Relaxed structures from a DFT study of NbCl5 adsorbed on β-Si3N4(0001) with 6.0 NH2 and 6.0 NH per nm²

They can include metastable forms and reference structures, such as a clean host or a free molecule. Learned potentials proposed many of the starting structures, and made any amorphous part.

A slab (Cl5H45N69NbSi45), relaxed in r2SCAN+rVV10 with the first 60 atoms held:
165
Lattice="13.1581 0 0 -6.5791 11.3953 0 0 0 30" pbc="T T F"
H 10.907 0.976 5
H 6.859 1.361 5
H 1.971 1.461 5
H 4.328 4.775 5
H 0.28 5.159 5
H 8.55 5.26 5
H -2.251 8.573 5
H 6.859 8.957 5
H 1.971 9.058 5
H 4.546 1.866 5.36
H -0.657 2.727 5.36
H 9.268 3.005 5.359
H -2.033 5.664 5.36
H 5.922 6.525 5.36
H 2.689 6.803 5.359
H 4.546 9.463 5.36
H -0.657 10.323 5.36
H -3.89 10.602 5.359
N 8.772 0 6.197
Si 10.487 0.212 6.197
Si 7.731 1.379 6.197
Si 1.52 2.207 6.197
N -0.203 2.392 6.197
N 4.609 2.426 6.197
N 8.752 2.779 6.197
N 2.193 3.798 6.197
Si 3.908 4.011 6.197
Si 1.152 5.177 6.197
Si 8.099 6.006 6.197
N -1.97 6.225 6.197
N 6.376 6.191 6.197
N 2.173 6.577 6.197
N -4.386 7.597 6.197
Si -2.672 7.809 6.197
Si 7.731 8.975 6.197
Si 1.52 9.804 6.197
N -0.203 9.989 6.197
N 4.609 10.023 6.197
N -4.406 10.375 6.197
N 4.386 0 7.649
N 10.985 1.02 7.649
N 1.97 1.372 7.649
N 6.782 1.406 7.649
Si 5.059 1.591 7.649
Si -1.152 2.42 7.649
Si 9.251 3.586 7.649
N -2.193 3.799 7.649
N 4.406 4.818 7.649
N 0.203 5.205 7.649
N 8.549 5.171 7.649
Si -1.52 5.389 7.649
Si 5.427 6.218 7.649
Si 2.672 7.384 7.649
N 4.386 7.597 7.649
N -2.173 8.617 7.649
N 1.97 8.969 7.649
N 6.782 9.003 7.649
Si 5.059 9.188 7.649
Si -1.152 10.017 7.649
Si -3.908 11.183 7.649
Si 10.493 0.2 9.101
Si 7.742 1.389 9.1
Si 1.506 2.21 9.101
N -0.22 2.393 9.094
N 4.617 2.413 9.094
N 8.761 2.793 9.095
N 2.192 3.8 9.125
Si 3.913 4 9.101
Si 1.158 5.19 9.1
Si 8.084 6.006 9.101
N -1.958 6.216 9.102
N 6.36 6.192 9.094
N 2.181 6.589 9.093
N -4.384 7.596 9.128
Si -2.666 7.799 9.103
Si 7.735 8.982 9.102
Si 1.507 9.803 9.102
N -0.22 9.982 9.097
N 4.618 10.01 9.094
N -4.392 10.382 9.101
N 2.193 11.393 9.126
N 4.393 0.002 10.649
N 10.982 1.009 10.552
N 1.963 1.382 10.554
N 6.799 1.411 10.551
Si 5.083 1.588 10.551
Si -1.17 2.413 10.553
Si 9.244 3.606 10.557
N 4.417 4.799 10.552
N 0.216 5.22 10.553
N 8.529 5.178 10.554
Si -1.5 5.395 10.569
Si 5.416 6.208 10.557
Si 2.667 7.396 10.556
N 4.384 7.596 10.647
N -2.176 8.602 10.572
N 1.948 8.968 10.553
N 6.792 8.996 10.551
Si 5.075 9.182 10.555
Si -1.159 10.007 10.557
Si -3.907 11.202 10.555
N -2.195 3.81 10.656
N -0.164 2.41 11.93
N 4.578 2.455 11.934
N 8.749 2.722 11.932
N 6.414 6.21 11.943
N 2.171 6.519 11.936
N 4.561 10.056 11.929
N -4.414 10.323 11.933
Si 10.472 0.231 12.017
Si 7.724 1.361 12.018
Si 1.528 2.223 12.007
Si 3.91 4.026 12.018
Si 1.154 5.149 12.01
Si 8.106 5.995 12.027
N -2.003 6.266 11.972
Si -2.722 7.807 12.014
Si 7.703 8.968 12.03
Si 1.55 9.796 12.022
N -0.158 10.011 11.954
N 2.211 3.794 12.152
N 8.752 7.598 12.172
N 2.188 11.39 12.173
H 9.499 2.685 12.622
H -0.49 3.095 12.614
H -2.437 5.624 12.64
H 2.923 6.486 12.623
H 6.07 6.875 12.635
H 4.152 9.425 12.619
H -0.448 10.749 12.599
H 4.258 1.814 12.654
H -4.201 10.828 12.786
H -1.161 8.869 13.3
H -2.553 9.654 13.318
N 10.895 1.135 13.423
N 6.72 1.28 13.417
N 1.999 1.389 13.448
N 4.332 4.915 13.432
N 0.152 5.013 13.396
N 8.7 5.16 13.403
N 6.718 8.933 13.43
N 2.132 8.96 13.412
N -2.166 8.72 13.48
H 11.862 1.378 13.575
H 6.106 2.054 13.623
H 8.401 4.209 13.553
H 5.302 5.122 13.611
H -0.529 5.735 13.571
H 1.805 8.014 13.553
H 6.029 9.658 13.556
H 1.362 0.706 13.833
H 2.343 1.971 14.198
H 10.442 0.846 14.279
H 7.156 0.924 14.255
H 3.838 4.668 14.277
H 0.624 4.758 14.252
H 8.734 5.69 14.263
H 7.184 8.686 14.293
H 2.048 9.488 14.269
Cl -3.522 10.684 15.521
Cl -1.186 6.671 15.716
Cl -4.351 7.551 15.742
Cl -0.298 9.918 15.662
Nb -2.302 8.701 15.818
Cl -2.298 8.822 18.11

A slab (Cl5H45N69NbSi45), relaxed in r2SCAN+rVV10 with the first 60 atoms held:
165
Lattice="13.1581 0 0 -6.5791 11.3953 0 0 0 30" pbc="T T F"
H 10.907 0.976 5
H 6.859 1.361 5
H 1.971 1.461 5
H 4.328 4.775 5
H 0.28 5.159 5
H 8.55 5.26 5
H -2.251 8.573 5
H 6.859 8.957 5
H 1.971 9.058 5
H 4.546 1.866 5.36
H -0.657 2.727 5.36
H 9.268 3.005 5.359
H -2.033 5.664 5.36
H 5.922 6.525 5.36
H 2.689 6.803 5.359
H 4.546 9.463 5.36
H -0.657 10.323 5.36
H -3.89 10.602 5.359
N 8.772 0 6.197
Si 10.487 0.212 6.197
Si 7.731 1.379 6.197
Si 1.52 2.207 6.197
N -0.203 2.392 6.197
N 4.609 2.426 6.197
N 8.752 2.779 6.197
N 2.193 3.798 6.197
Si 3.908 4.011 6.197
Si 1.152 5.177 6.197
Si 8.099 6.006 6.197
N -1.97 6.225 6.197
N 6.376 6.191 6.197
N 2.173 6.577 6.197
N -4.386 7.597 6.197
Si -2.672 7.809 6.197
Si 7.731 8.975 6.197
Si 1.52 9.804 6.197
N -0.203 9.989 6.197
N 4.609 10.023 6.197
N -4.406 10.375 6.197
N 4.386 0 7.649
N 10.985 1.02 7.649
N 1.97 1.372 7.649
N 6.782 1.406 7.649
Si 5.059 1.591 7.649
Si -1.152 2.42 7.649
Si 9.251 3.586 7.649
N -2.193 3.799 7.649
N 4.406 4.818 7.649
N 0.203 5.205 7.649
N 8.549 5.171 7.649
Si -1.52 5.389 7.649
Si 5.427 6.218 7.649
Si 2.672 7.384 7.649
N 4.386 7.597 7.649
N -2.173 8.617 7.649
N 1.97 8.969 7.649
N 6.782 9.003 7.649
Si 5.059 9.188 7.649
Si -1.152 10.017 7.649
Si -3.908 11.183 7.649
N 8.773 0.001 9.129
Si 10.493 0.202 9.104
Si 7.737 1.389 9.104
Si 1.506 2.206 9.106
N -0.219 2.384 9.103
N 4.608 2.41 9.102
N 8.759 2.79 9.094
N 2.191 3.795 9.13
Si 3.911 4.003 9.101
Si 1.161 5.19 9.1
Si 8.085 6.006 9.101
N -1.962 6.209 9.093
N 6.361 6.188 9.092
N 2.183 6.59 9.091
N -4.387 7.598 9.125
Si -2.666 7.794 9.098
Si 7.737 8.987 9.1
Si 1.507 9.806 9.101
N -0.218 9.992 9.094
N 4.618 10.013 9.094
N -4.401 10.394 9.099
N 4.391 4.814 10.547
N 8.54 5.173 10.549
Si 2.676 7.405 10.549
N -2.17 8.598 10.549
N 10.988 1 10.561
N 1.949 1.379 10.58
N 6.793 1.409 10.562
Si 5.073 1.586 10.561
Si -1.164 2.401 10.567
Si 9.248 3.601 10.554
N -2.189 3.791 10.649
N 0.221 5.215 10.551
Si -1.499 5.378 10.551
Si 5.416 6.207 10.553
N 4.393 7.604 10.643
N 1.952 8.975 10.552
N 6.796 9.025 10.551
Si 5.076 9.191 10.558
Si -1.164 10 10.552
Si -3.913 11.195 10.561
N -2.196 11.391 10.654
N 4.566 2.472 11.937
N 8.743 2.734 11.938
N -2.013 6.243 11.923
N 6.433 6.214 11.924
N 2.187 6.532 11.926
N -0.158 10.008 11.933
N 4.563 10.056 11.942
Si 10.469 0.231 12.029
Si 7.73 1.365 12.021
Si 1.523 2.25 12.024
N -0.166 2.413 11.97
Si 3.903 4.048 12.027
Si 1.143 5.188 12.021
Si 8.126 6.002 12.015
Si -2.672 7.809 12.009
Si 7.72 8.937 12.013
Si 1.537 9.798 12.02
N -4.4 10.314 11.958
N 2.193 3.812 12.193
N -4.375 7.593 12.161
N 2.183 11.389 12.173
H 9.499 2.683 12.622
H -2.404 5.615 12.624
H 2.936 6.492 12.616
H 6.104 6.898 12.606
H 4.151 9.419 12.624
H -3.604 10.183 12.589
H -0.518 3.087 12.651
H -0.554 10.601 12.655
H 4.86 2.014 12.791
H 1.728 0.309 13.202
H 3.003 1.25 13.443
N 10.861 1.159 13.426
N 4.352 4.968 13.402
N 0.143 5.168 13.408
N 8.694 5.189 13.425
N -2.23 8.701 13.41
N 6.701 8.815 13.393
N 2.094 8.976 13.428
N 1.981 1.276 13.479
N 6.75 1.367 13.462
H 5.323 5.21 13.525
H -0.515 5.921 13.537
H 6.029 9.555 13.53
H 11.829 1.357 13.627
H 8.41 4.236 13.589
H 1.796 8.026 13.591
H -1.256 8.869 13.608
H 6.488 2.271 13.836
H 7.129 0.81 14.216
H 10.388 0.865 14.27
H 3.914 4.695 14.269
H 0.589 4.898 14.271
H 8.683 5.735 14.275
H -2.753 8.507 14.252
H 7.198 8.641 14.257
H 2.12 9.515 14.281
Cl 0.148 2.949 15.635
Cl -3.308 10.88 15.604
Cl 6.565 11.13 15.568
Cl 3.52 2.791 15.726
Nb 1.737 1.26 15.801
Cl 1.745 1.209 18.096

A slab (Cl5H45N69NbSi45), relaxed in r2SCAN+rVV10 with the first 60 atoms held:
165
Lattice="13.1581 0 0 -6.5791 11.3953 0 0 0 30" pbc="T T F"
H 10.907 0.976 5
H 6.859 1.361 5
H 1.971 1.461 5
H 4.328 4.775 5
H 0.28 5.159 5
H 8.55 5.26 5
H -2.251 8.573 5
H 6.859 8.957 5
H 1.971 9.058 5
H 4.546 1.866 5.36
H -0.657 2.727 5.36
H 9.268 3.005 5.359
H -2.033 5.664 5.36
H 5.922 6.525 5.36
H 2.689 6.803 5.359
H 4.546 9.463 5.36
H -0.657 10.323 5.36
H -3.89 10.602 5.359
N 8.772 0 6.197
Si 10.487 0.212 6.197
Si 7.731 1.379 6.197
Si 1.52 2.207 6.197
N -0.203 2.392 6.197
N 4.609 2.426 6.197
N 8.752 2.779 6.197
N 2.193 3.798 6.197
Si 3.908 4.011 6.197
Si 1.152 5.177 6.197
Si 8.099 6.006 6.197
N -1.97 6.225 6.197
N 6.376 6.191 6.197
N 2.173 6.577 6.197
N -4.386 7.597 6.197
Si -2.672 7.809 6.197
Si 7.731 8.975 6.197
Si 1.52 9.804 6.197
N -0.203 9.989 6.197
N 4.609 10.023 6.197
N -4.406 10.375 6.197
N 4.386 0 7.649
N 10.985 1.02 7.649
N 1.97 1.372 7.649
N 6.782 1.406 7.649
Si 5.059 1.591 7.649
Si -1.152 2.42 7.649
Si 9.251 3.586 7.649
N -2.193 3.799 7.649
N 4.406 4.818 7.649
N 0.203 5.205 7.649
N 8.549 5.171 7.649
Si -1.52 5.389 7.649
Si 5.427 6.218 7.649
Si 2.672 7.384 7.649
N 4.386 7.597 7.649
N -2.173 8.617 7.649
N 1.97 8.969 7.649
N 6.782 9.003 7.649
Si 5.059 9.188 7.649
Si -1.152 10.017 7.649
Si -3.908 11.183 7.649
N 8.772 0.001 9.128
Si 10.493 0.201 9.105
Si 7.739 1.391 9.103
Si 1.506 2.208 9.104
N -0.219 2.392 9.095
N 4.617 2.413 9.093
N 8.76 2.793 9.095
N 2.193 3.799 9.128
Si 3.914 3.998 9.103
Si 1.159 5.188 9.104
Si 8.085 6.007 9.104
N -1.961 6.211 9.095
N 6.36 6.19 9.094
N 2.181 6.591 9.095
N -4.386 7.598 9.129
Si -2.665 7.797 9.104
Si 7.738 8.987 9.104
Si 1.506 9.806 9.101
N -0.219 9.989 9.093
N 4.618 10.01 9.095
N -4.4 10.39 9.094
N 4.385 0 10.642
N 10.991 1.001 10.558
N 1.951 1.378 10.557
N 6.795 1.421 10.555
Si 5.076 1.586 10.556
Si -1.162 2.407 10.56
Si 9.247 3.603 10.559
N -2.192 3.798 10.648
N 4.412 4.8 10.555
N 0.217 5.219 10.557
N 8.533 5.177 10.557
Si -1.502 5.386 10.559
Si 5.416 6.205 10.558
Si 2.667 7.4 10.559
N 4.386 7.596 10.649
N -2.168 8.599 10.556
N 1.953 8.974 10.552
N 6.795 9.017 10.558
Si 5.075 9.183 10.56
Si -1.165 10.006 10.555
Si -3.913 11.201 10.557
N -0.157 2.418 11.94
N 4.563 2.449 11.934
N 8.751 2.729 11.939
N 6.425 6.22 11.936
N -2.015 6.252 11.938
N 2.173 6.525 11.941
N -0.159 10.022 11.932
N 4.56 10.048 11.941
N -4.404 10.324 11.938
Si 10.477 0.228 12.025
Si 7.722 1.366 12.022
Si 1.539 2.209 12.024
Si 3.899 4.022 12.02
Si 1.144 5.16 12.025
Si 8.119 6.009 12.022
Si -2.678 7.825 12.023
Si 7.726 8.961 12.021
Si 1.536 9.814 12.009
N 8.772 0.004 12.175
N 2.195 3.799 12.176
N -4.383 7.599 12.182
H 4.154 1.819 12.623
H 9.504 2.687 12.626
H -0.497 3.09 12.627
H -2.422 5.62 12.626
H 2.927 6.486 12.626
H 6.079 6.885 12.626
H 4.154 9.417 12.631
H -3.652 10.287 12.625
H -0.499 10.695 12.618
N 10.911 1.125 13.434
N 6.725 1.288 13.429
N 2.104 1.386 13.432
N 4.35 4.913 13.422
N 0.146 5.083 13.431
N 8.678 5.18 13.43
N -2.237 8.726 13.43
N 6.73 8.896 13.432
N 2.076 8.975 13.421
H 1.703 8.041 13.527
H 1.785 0.441 13.589
H 11.889 1.332 13.579
H 6.06 2.032 13.582
H 8.365 4.231 13.575
H 5.33 5.11 13.566
H -0.518 5.83 13.575
H -1.258 8.93 13.571
H 6.068 9.647 13.572
H 10.471 0.806 14.286
H 7.21 1.043 14.281
H 2.074 1.934 14.28
H 3.893 4.638 14.28
H 0.641 4.865 14.286
H 8.638 5.719 14.283
H -2.675 8.415 14.285
H 7.232 8.688 14.285
H 1.953 9.516 14.267
Cl 4.454 7.499 15.51
Cl 0.415 7.549 16.078
Cl 2.465 5.091 16.457
Nb 2.591 7.419 16.794
Cl 2.607 9.752 16.985
Cl 2.945 7.148 19.013

A slab (H45N69Si45), relaxed in r2SCAN+rVV10 with the first 60 atoms held:
159
Lattice="13.1581 0 0 -6.5791 11.3953 0 0 0 26" pbc="T T F"
H 10.907 0.976 5
H 6.859 1.361 5
H 1.971 1.461 5
H 4.328 4.775 5
H 0.28 5.159 5
H 8.55 5.26 5
H -2.251 8.573 5
H 6.859 8.957 5
H 1.971 9.058 5
H 4.546 1.866 5.36
H -0.657 2.727 5.36
H 9.268 3.005 5.359
H -2.033 5.664 5.36
H 5.922 6.525 5.36
H 2.689 6.803 5.359
H 4.546 9.463 5.36
H -0.657 10.323 5.36
H -3.89 10.602 5.359
N 8.772 0 6.197
Si 10.487 0.212 6.197
Si 7.731 1.379 6.197
Si 1.52 2.207 6.197
N -0.203 2.392 6.197
N 4.609 2.426 6.197
N 8.752 2.779 6.197
N 2.193 3.798 6.197
Si 3.908 4.011 6.197
Si 1.152 5.177 6.197
Si 8.099 6.006 6.197
N -1.97 6.225 6.197
N 6.376 6.191 6.197
N 2.173 6.577 6.197
N -4.386 7.597 6.197
Si -2.672 7.809 6.197
Si 7.731 8.975 6.197
Si 1.52 9.804 6.197
N -0.203 9.989 6.197
N 4.609 10.023 6.197
N -4.406 10.375 6.197
N 4.386 0 7.649
N 10.985 1.02 7.649
N 1.97 1.372 7.649
N 6.782 1.406 7.649
Si 5.059 1.591 7.649
Si -1.152 2.42 7.649
Si 9.251 3.586 7.649
N -2.193 3.799 7.649
N 4.406 4.818 7.649
N 0.203 5.205 7.649
N 8.549 5.171 7.649
Si -1.52 5.389 7.649
Si 5.427 6.218 7.649
Si 2.672 7.384 7.649
N 4.386 7.597 7.649
N -2.173 8.617 7.649
N 1.97 8.969 7.649
N 6.782 9.003 7.649
Si 5.059 9.188 7.649
Si -1.152 10.017 7.649
Si -3.908 11.183 7.649
N 8.772 0 9.131
Si 10.493 0.2 9.102
Si 7.738 1.39 9.102
Si 1.506 2.208 9.102
N -0.219 2.392 9.095
N 4.617 2.413 9.095
N 8.76 2.792 9.095
N 2.193 3.799 9.131
Si 3.914 3.999 9.102
Si 1.159 5.189 9.102
Si 8.085 6.007 9.102
N -1.962 6.212 9.095
N 6.36 6.19 9.095
N 2.181 6.591 9.095
N -4.386 7.597 9.131
Si -2.665 7.797 9.102
Si 7.738 8.987 9.102
Si 1.506 9.805 9.102
N -0.219 9.989 9.095
N 4.618 10.01 9.095
N -4.399 10.39 9.095
N 4.386 0 10.649
N 10.99 1.003 10.557
N 1.952 1.377 10.557
N 6.795 1.42 10.556
Si 5.075 1.587 10.556
Si -1.164 2.408 10.556
Si 9.246 3.602 10.556
N -2.193 3.798 10.649
N 4.411 4.801 10.557
N 0.216 5.218 10.557
N 8.532 5.175 10.556
Si -1.504 5.385 10.556
Si 5.416 6.207 10.557
Si 2.667 7.401 10.557
N 4.386 7.597 10.65
N -2.168 8.599 10.558
N 1.952 8.973 10.557
N 6.795 9.016 10.557
Si 5.075 9.184 10.557
Si -1.163 10.005 10.557
Si -3.912 11.199 10.557
N -0.158 2.419 11.938
N 4.562 2.452 11.938
N 8.753 2.725 11.938
N -2.018 6.25 11.937
N 6.422 6.219 11.938
N 2.174 6.524 11.939
N -0.157 10.018 11.938
N 4.562 10.049 11.939
N -4.405 10.323 11.939
Si 10.477 0.227 12.02
Si 7.723 1.363 12.019
Si 1.537 2.209 12.019
Si 3.897 4.026 12.019
Si 1.144 5.162 12.02
Si 8.117 6.008 12.019
Si -2.681 7.823 12.021
Si 7.724 8.96 12.02
Si 1.537 9.807 12.019
N 8.772 0.001 12.184
N 2.193 3.799 12.183
N -4.386 7.597 12.185
H 4.147 1.819 12.62
H 9.509 2.682 12.62
H -0.498 3.095 12.621
H -2.431 5.616 12.621
H 2.93 6.48 12.621
H 6.082 6.896 12.62
H 4.146 9.417 12.622
H -3.65 10.281 12.623
H -0.497 10.696 12.62
N 10.916 1.129 13.428
N 6.723 1.294 13.428
N 2.097 1.38 13.43
N 4.338 4.927 13.427
N 0.144 5.092 13.428
N 8.677 5.176 13.428
N -2.238 8.723 13.43
N 6.724 8.891 13.428
N 2.098 8.974 13.427
H 1.777 0.432 13.569
H 11.896 1.335 13.562
H 6.056 2.04 13.562
H 8.364 4.225 13.561
H 5.318 5.133 13.56
H -0.524 5.838 13.561
H 1.785 8.023 13.561
H -1.258 8.93 13.558
H 6.058 9.639 13.562
H 10.485 0.805 14.282
H 7.219 1.081 14.282
H 2.034 1.92 14.281
H 3.907 4.605 14.283
H 0.641 4.882 14.282
H 8.612 5.711 14.282
H -2.664 8.396 14.286
H 7.22 8.678 14.282
H 2.033 9.509 14.282
